Relaxed crystal structures

La2Pd2O7 (Fd-3m), relaxed in HSE06:
{"group": "Fd-3m", "origin": 2, "cell": {"a": 10.447}, "sites": [["La", "16c", 0, 0, 0], ["Pd", "16d", 0.5, 0.5, 0.5], ["O", "8a", 0.125, 0.125, 0.125], ["O", "48f", 0.421, 0.125, 0.125]]}

Pt2Sc2O7 (Fd-3m), relaxed in HSE06:
{"group": "Fd-3m", "origin": 2, "cell": {"a": 9.826}, "sites": [["Pt", "16c", 0, 0, 0], ["Sc", "16d", 0.5, 0.5, 0.5], ["O", "8b", 0.375, 0.375, 0.375], ["O", "48f", 0.347, 0.125, 0.125]]}

Pd2Sc2O7 (Fd-3m), no spin, relaxed in HSE06:
{"group": "Fd-3m", "origin": 2, "cell": {"a": 9.765}, "sites": [["Pd", "16c", 0, 0, 0], ["Sc", "16d", 0.5, 0.5, 0.5], ["O", "8b", 0.375, 0.375, 0.375], ["O", "48f", 0.3449, 0.125, 0.125]]}

La2Ce2O7 (Fd-3m), relaxed in HSE06:
{"group": "Fd-3m", "origin": 2, "cell": {"a": 11.144}, "sites": [["La", "16c", 0, 0, 0], ["Ce", "16d", 0.5, 0.5, 0.5], ["O", "8a", 0.125, 0.125, 0.125], ["O", "48f", 0.4072, 0.125, 0.125]]}

Tb2Zr2O7 (Fd-3m), relaxed in HSE06:
{"group": "Fd-3m", "origin": 2, "cell": {"a": 10.495}, "sites": [["Tb", "16c", 0, 0, 0], ["Zr", "16d", 0.5, 0.5, 0.5], ["O", "8a", 0.125, 0.125, 0.125], ["O", "48f", 0.4111, 0.125, 0.125]]}
